Relaxed structures: Fm-3m NaI(110) on P42/mnm TiO2(110)

2 cells of NaI(110) on 3 of TiO2(110), with [001] along [1-10]; the film is strained by +1.7% and −1.7% in the plane and +0.5% along its normal. The learned potential PET-MAD placed the film on the substrate, for up to three pairs of terminations. DFT then relaxed up to 6 Å on each side of the interface, with the rest of the substrate held and the rest of the film rigid, and the same atoms of each slab alone.

The interface (16 I, 16 Na, 72 O and 36 Ti atoms), relaxed in r2SCAN+rVV10:
140
Lattice="0 6.4877 0 -8.8722 0 0 0 0 50.4" pbc="T T F"
O -8.862 6.484 6.964
O -5.905 6.484 6.964
O -2.947 6.484 6.964
Ti -7.375 0.003 8.025
Ti -4.418 0.003 8.025
Ti -1.461 0.003 8.025
O -7.389 2.026 8.092
O -4.431 2.026 8.092
O -1.474 2.026 8.092
O -7.388 4.46 8.097
O -4.43 4.46 8.097
O -1.473 4.46 8.097
Ti -8.869 3.245 8.419
Ti -5.911 3.245 8.419
Ti -2.954 3.245 8.419
O -5.915 0.003 9.502
O -2.957 0.003 9.502
O 0 0.003 9.502
O -5.915 3.242 10.216
O -2.957 3.242 10.216
O 0 3.242 10.216
Ti -8.861 6.487 11.354
Ti -5.903 6.487 11.354
Ti -2.946 6.487 11.354
O -7.394 1.298 11.463
O -4.436 1.298 11.463
O -1.479 1.298 11.463
O -7.394 5.187 11.463
O -4.437 5.187 11.463
O -1.48 5.187 11.463
Ti -7.394 3.243 11.575
Ti -4.437 3.243 11.575
Ti -1.479 3.243 11.575
O -5.915 3.244 12.751
O -2.957 3.244 12.751
O 0 3.244 12.751
O -5.915 0 13.455
O -2.957 0 13.455
O 0 0 13.455
Ti -7.394 0 14.724
Ti -4.436 0 14.724
Ti -1.479 0 14.724
O -7.394 1.974 14.724
O -4.436 1.974 14.724
O -1.479 1.974 14.724
Ti -5.915 3.244 14.724
Ti -2.957 3.244 14.724
Ti 0 3.244 14.724
O -7.394 4.514 14.724
O -4.436 4.514 14.724
O -1.479 4.514 14.724
O -5.915 0 15.994
O -2.957 0 15.994
O 0 0 15.994
O -5.915 3.244 16.698
O -2.957 3.244 16.698
O 0 3.244 16.698
Ti -5.915 0 17.968
Ti -2.957 0 17.968
Ti 0 0 17.968
O -7.394 1.27 17.968
O -4.436 1.27 17.968
O -1.479 1.27 17.968
Ti -7.394 3.244 17.968
Ti -4.436 3.244 17.968
Ti -1.479 3.244 17.968
O -7.394 5.218 17.968
O -4.436 5.218 17.968
O -1.479 5.218 17.968
O -5.915 3.244 19.238
O -2.957 3.244 19.238
O 0 3.244 19.238
O -5.915 0 19.942
O -2.957 0 19.942
O 0 0 19.942
Ti -1.479 0.053 21.113
Ti -7.377 0.05 21.166
Ti -4.454 0.048 21.167
O -7.393 1.953 21.205
O -4.437 1.953 21.206
O -1.479 1.954 21.208
O -7.393 4.535 21.21
O -4.437 4.535 21.21
O -1.479 4.535 21.213
Ti -8.869 3.287 21.275
Ti -5.915 3.279 21.319
Ti -2.962 3.285 21.275
O -8.863 -0.001 22.475
O -5.915 0.002 22.516
O -2.966 -0.001 22.475
O -8.854 3.239 23.157
O -5.915 3.24 23.176
O -2.976 3.24 23.157
Ti -2.95 6.482 24.29
Ti -0.008 6.482 24.29
Ti -5.915 6.481 24.411
O -1.479 1.236 24.474
Ti -1.478 3.238 24.517
O -1.479 5.24 24.47
O -7.41 1.228 24.566
O -4.419 1.228 24.566
Ti -7.413 3.237 24.612
Ti -4.415 3.237 24.612
O -7.41 5.247 24.562
O -4.42 5.247 24.562
O -5.915 3.237 25.698
O -2.922 3.238 25.698
O -0.035 3.238 25.698
I -5.914 6.474 27.492
Na -1.478 3.227 27.624
I -1.478 6.472 27.577
Na -5.914 3.223 27.903
Na -8.16 6.464 29.808
Na -3.669 6.464 29.808
I -8.172 3.221 29.92
I -3.656 3.221 29.92
I -5.914 6.461 32.091
I -1.478 6.46 32.143
Na -5.914 3.216 32.16
Na -1.478 3.215 32.193
I -8.132 3.216 34.418
I -3.696 3.216 34.418
Na -8.132 6.46 34.418
Na -3.696 6.46 34.418
Na -5.914 3.216 36.685
Na -1.478 3.216 36.685
I -5.914 6.46 36.685
I -1.478 6.46 36.685
I -8.132 3.216 38.952
I -3.696 3.216 38.952
Na -8.132 6.46 38.952
Na -3.696 6.46 38.952
I -5.915 6.461 41.185
I -1.479 6.461 41.185
Na -5.91 3.219 41.307
Na -1.474 3.219 41.307
Na -8.135 6.466 43.268
Na -3.699 6.466 43.268
I -8.13 3.217 43.508
I -3.694 3.217 43.508

The strained slab of Fm-3m NaI(110) alone (16 I and 16 Na atoms), relaxed in r2SCAN+rVV10:
32
Lattice="0 6.4877 0 -8.8722 0 0 0 0 30.24" pbc="T T F"
I -5.913 6.449 7.17
I -1.477 6.449 7.17
Na -5.916 3.207 7.429
Na -1.48 3.207 7.429
Na -8.13 6.448 9.364
Na -3.694 6.448 9.364
I -8.133 3.205 9.513
I -3.697 3.205 9.513
I -5.913 6.448 11.716
I -1.477 6.448 11.716
Na -5.914 3.203 11.765
Na -1.478 3.203 11.765
I -8.131 3.205 13.98
I -3.695 3.205 13.98
Na -8.131 6.449 13.98
Na -3.695 6.449 13.98
Na -5.913 3.205 16.247
Na -1.476 3.205 16.247
I -5.913 6.449 16.247
I -1.476 6.449 16.247
I -8.131 3.205 18.514
I -3.695 3.205 18.514
Na -8.131 6.449 18.514
Na -3.695 6.449 18.514
I -5.914 6.45 20.747
I -1.478 6.45 20.747
Na -5.908 3.208 20.869
Na -1.472 3.208 20.869
Na -8.133 6.455 22.831
Na -3.697 6.455 22.831
I -8.129 3.206 23.07
I -3.693 3.206 23.07
